Relaxed structures from a DFT study of an O vacancy holding one H in amorphous In-Ga-Zn oxide (In:Ga:Zn = 5:1:3)

They can include metastable forms and reference structures, such as a clean host or a free molecule. Learned potentials proposed many of the starting structures, and made any amorphous part.

A periodic cell (Ga8HIn40O95Zn24, charge +1), relaxed in r2SCAN:
168
Lattice="13.0195 0 0 0 13.0195 0 0 0 13.0195" pbc="T T T"
O 5.49 0.563 0.148
O 10.803 10.423 0.074
In 1.131 1.151 0.151
In 12.9 6.526 0.154
O 0.539 8.582 0.215
In 2.785 8.966 0.308
O 12.208 0.369 0.505
In 11.478 2.983 0.623
In 8.962 7.324 0.641
O 6.973 7.99 0.615
O 9.358 2.303 0.661
In 3.79 12.471 0.725
In 7.819 3.729 0.788
O 11.092 7.302 0.755
O 3.86 5.199 0.872
Ga 6.274 9.662 0.9
O 2.485 10.922 0.878
In 1.986 4.25 0.964
In 5.163 6.937 1.039
O 5.824 3.166 1.145
O 0.474 2.835 1.269
Zn 9.063 0.626 1.541
In 11.785 9.181 1.48
Zn 9.329 10.83 1.501
O 4.717 8.996 1.67
O 7.36 10.965 1.683
O 2.368 0.704 1.816
Zn 5.697 1.241 2.011
O 0.693 5.844 1.997
O 9.598 9.016 2.12
Zn 12.146 12.717 2.308
O 10.992 3.908 2.415
O 2.188 8.623 2.482
O 10.158 12.369 2.544
Zn 1.654 10.67 2.586
O 12.738 10.848 2.613
O 7.512 0.665 2.728
In 4.678 4.142 2.65
O 8.854 6.28 2.7
O 5.603 6.002 2.787
O 4.792 12.55 2.794
O 2.571 3.556 2.943
O 7.881 3.917 2.868
Ga 1.785 1.816 3.205
Zn 0.912 7.557 3.337
Ga 9.588 4.504 3.449
In 12.522 4.906 3.413
O 0.154 0.886 3.531
O 12.043 8.334 3.475
In 6.58 11.719 3.519
O 5.388 2.349 3.594
In 3.912 9.079 3.619
Zn 7.223 5.832 3.67
In 10.031 7.696 3.696
In 7.521 2.214 4.114
O 2.702 10.814 4.234
Zn 3.479 12.562 4.294
O 10.807 5.692 4.396
O 5.655 10.059 4.368
Zn 9.611 12.24 4.372
O 0.421 3.497 4.632
In 12.367 10.184 4.62
O 2.798 1.319 4.79
In 2.207 4.744 4.839
O 0.83 6.287 4.782
O 9.215 3.309 4.949
O 4.214 4.488 4.903
O 4.281 7.628 5.114
O 7.807 12.402 5.13
O 10.425 10.682 5.248
Ga 12.813 0.565 5.275
O 10.91 0.586 5.531
In 4.597 2.461 5.508
O 9.109 7.933 5.524
O 0.861 9.102 5.517
O 6.947 5.581 5.565
O 0.176 11.849 5.733
Zn 5.007 5.983 5.915
O 6.659 2.417 5.978
Zn 10.325 2.307 6.189
In 5.332 9.078 6.2
Zn 10.781 5.683 6.289
Zn 0.512 7.461 6.398
In 1.929 10.629 6.443
Ga 0.192 3.44 6.489
O 3.322 12.273 6.604
O 0.436 1.615 6.691
Zn 7.925 6.919 6.696
In 7.756 3.971 6.756
O 1.659 4.437 6.884
Ga 7.367 12.14 6.913
O 11.502 3.856 6.985
In 10.214 8.809 6.98
In 10.902 11.978 6.958
In 2.355 0.951 7.236
O 11.66 7.174 7.167
O 6.301 10.664 7.239
O 3.608 9.6 7.331
O 3.856 2.337 7.408
O 9.14 5.449 7.366
O 6.413 7.808 7.448
O 11.658 10.064 7.511
O 9.229 2.564 7.759
O 4.585 5.424 7.798
O 8.98 11.926 7.844
O 6.39 0.342 7.863
Zn 4.533 11.378 7.887
O 1.237 7.458 8.245
O 12.166 12.636 8.411
Zn 7.692 1.656 8.509
In 2.078 5.487 8.622
O 8.884 8.511 8.554
O 6.85 3.519 8.731
In 10.27 4.222 8.736
Zn 7.055 9.407 8.66
O 1.512 10.574 8.696
In 4.735 3.561 8.903
In 5.391 6.873 9.129
In 12.312 7.055 9.221
In 2.829 8.804 9.214
O 1.802 0.612 9.26
In 12.432 10.697 9.273
O 0.036 5.106 9.418
O 5.09 8.892 9.617
Zn 5.749 0.227 9.729
Ga 8.721 11.832 9.738
O 3.313 6.774 9.821
O 4.409 11.784 9.79
In 12.693 0.826 9.919
O 2.83 3.961 9.855
O 10.409 6.15 9.864
O 7.317 6.373 9.859
Ga 8.899 7.31 9.945
O 7.324 10.708 10.076
O 7.886 0.484 10.152
O 4.759 1.819 10.294
O 12.173 8.818 10.409
O 10.306 11.078 10.37
In 2.327 11.759 10.392
O 9.417 3.666 10.53
In 7.361 4.463 10.647
O 10.776 0.767 10.733
In 2.645 2.001 10.666
Zn 5.495 10.349 10.79
O 5.252 4.603 11.027
Zn 0.236 4.195 11.11
O 0.074 11.669 11.082
O 0.558 2.235 11.182
O 2.38 9.71 11.168
Zn 10.38 9.413 11.369
In 9.068 1.673 11.539
In 3.485 5.605 11.627
O 9.171 8.024 11.606
Zn 10.172 5.167 11.674
Zn 0.466 9.688 11.665
O 7.264 2.786 11.909
O 2.587 0.124 11.974
H 11.253 2.518 11.988
In 11.085 12.246 12.118
O 1.46 5.405 12.204
In 5.141 2.599 12.272
O 11.88 4.857 12.404
O 3.957 7.507 12.474
O 3.023 2.811 12.622
O 5.617 10.844 12.638
O 8.503 5.38 12.706
O 8.853 12.724 12.782
Zn 6.975 12.281 12.869

A periodic cell (Ga8HIn40O95Zn24, charge +1), relaxed in HSE06:
168
Lattice="13.0195 0 0 0 13.0195 0 0 0 13.0195" pbc="T T T"
In 1.099 1.152 0.134
O 10.803 10.42 0.076
O 5.47 0.551 0.159
In 12.904 6.524 0.169
O 0.546 8.575 0.215
In 2.789 8.962 0.315
O 12.224 0.323 0.497
In 11.464 3.036 0.608
In 8.976 7.314 0.642
O 6.987 7.968 0.643
O 9.353 2.314 0.652
O 11.101 7.319 0.745
In 3.764 12.505 0.739
In 7.812 3.726 0.77
O 3.842 5.199 0.886
Ga 6.295 9.645 0.913
O 2.539 10.909 0.895
In 1.984 4.234 0.959
O 5.824 3.169 1.131
In 5.163 6.938 1.051
O 0.455 2.85 1.202
Zn 9.058 0.639 1.547
In 11.785 9.185 1.475
Zn 9.336 10.831 1.526
O 4.739 8.981 1.684
O 7.361 10.951 1.717
O 2.349 0.716 1.787
Zn 5.702 1.243 2.017
O 0.678 5.833 2.002
O 9.613 9.013 2.125
Zn 12.155 12.72 2.314
O 11.002 3.933 2.408
O 2.205 8.614 2.48
O 10.16 12.383 2.549
In 4.656 4.143 2.629
Zn 1.662 10.65 2.584
O 12.748 10.844 2.614
O 7.514 0.691 2.748
O 8.873 6.295 2.72
O 7.896 3.94 2.84
O 5.59 5.984 2.778
O 4.795 12.564 2.815
O 2.544 3.541 2.943
Ga 1.824 1.782 3.216
Zn 0.911 7.544 3.313
Ga 9.598 4.524 3.437
In 12.523 4.908 3.426
O 0.177 0.894 3.546
O 12.051 8.347 3.465
In 6.571 11.718 3.525
O 5.381 2.387 3.578
Zn 7.219 5.832 3.643
In 3.919 9.079 3.618
In 10.051 7.706 3.698
In 7.507 2.267 4.085
O 2.7 10.791 4.242
Zn 3.499 12.525 4.337
O 10.822 5.698 4.399
O 5.633 10.077 4.381
Zn 9.615 12.246 4.379
In 12.375 10.198 4.614
O 0.392 3.525 4.669
O 2.834 1.305 4.78
O 0.856 6.296 4.777
O 9.21 3.323 4.921
O 4.179 4.489 4.898
In 2.184 4.729 4.855
O 4.294 7.642 5.107
O 7.802 12.359 5.124
O 10.458 10.709 5.245
Ga 12.825 0.571 5.29
In 4.592 2.475 5.488
O 6.942 5.58 5.546
O 9.155 7.945 5.53
O 10.929 0.6 5.553
O 0.827 9.124 5.555
O 0.186 11.855 5.735
O 6.648 2.438 5.943
Zn 4.999 5.98 5.897
Zn 10.311 2.326 6.172
In 5.317 9.085 6.202
Zn 10.783 5.677 6.294
Zn 0.534 7.458 6.404
Ga 0.189 3.446 6.524
In 1.917 10.627 6.458
Zn 7.92 6.929 6.648
O 3.3 12.268 6.617
O 0.474 1.625 6.689
In 7.726 3.977 6.748
O 1.641 4.464 6.902
Ga 7.364 12.131 6.908
O 11.499 3.854 7.024
In 10.235 8.776 7.016
In 10.9 11.981 6.961
O 11.673 7.162 7.184
O 6.288 10.666 7.231
In 2.369 0.95 7.264
O 9.119 5.444 7.34
O 3.594 9.594 7.332
O 3.86 2.337 7.386
O 6.417 7.819 7.429
O 11.619 10.077 7.539
O 9.195 2.582 7.729
O 4.619 5.422 7.797
O 8.979 11.943 7.835
O 6.398 0.341 7.854
Zn 4.518 11.356 7.893
O 1.252 7.46 8.259
O 12.152 12.64 8.421
Zn 7.689 1.656 8.51
In 2.071 5.489 8.648
O 8.887 8.488 8.559
Zn 7.069 9.408 8.633
O 6.827 3.518 8.721
In 10.206 4.221 8.718
O 1.514 10.57 8.706
In 4.719 3.558 8.891
In 5.399 6.877 9.106
In 12.319 7.049 9.226
In 2.833 8.793 9.218
O 1.81 0.605 9.272
In 12.44 10.702 9.268
O 0.075 5.143 9.455
O 5.077 8.877 9.607
Zn 5.728 0.23 9.705
Ga 8.722 11.84 9.727
O 2.832 3.938 9.83
O 10.402 6.134 9.835
O 3.33 6.759 9.825
O 4.401 11.776 9.795
In 12.696 0.796 9.942
O 7.304 6.358 9.869
Ga 8.891 7.289 9.947
O 7.327 10.713 10.038
O 7.905 0.491 10.148
O 4.751 1.82 10.292
O 12.171 8.816 10.389
O 10.294 11.088 10.381
In 2.326 11.752 10.4
O 9.39 3.662 10.514
In 7.332 4.444 10.632
In 2.643 1.999 10.673
O 10.79 0.772 10.769
Zn 5.517 10.338 10.774
O 5.239 4.589 11.049
Zn 0.242 4.195 11.127
O 0.071 11.662 11.067
O 0.558 2.227 11.165
O 2.381 9.704 11.164
Zn 10.373 9.415 11.365
In 9.068 1.667 11.546
In 3.49 5.612 11.638
O 9.181 8.005 11.601
Zn 0.47 9.659 11.645
Zn 10.162 5.16 11.65
O 7.26 2.783 11.901
O 2.561 0.119 11.978
H 11.25 2.54 11.988
In 11.074 12.238 12.125
O 1.472 5.406 12.222
In 5.139 2.598 12.267
O 11.876 4.891 12.389
O 3.95 7.499 12.501
O 3.034 2.814 12.609
O 5.68 10.8 12.625
O 8.52 5.375 12.724
O 8.843 12.733 12.794
Zn 6.969 12.268 12.888
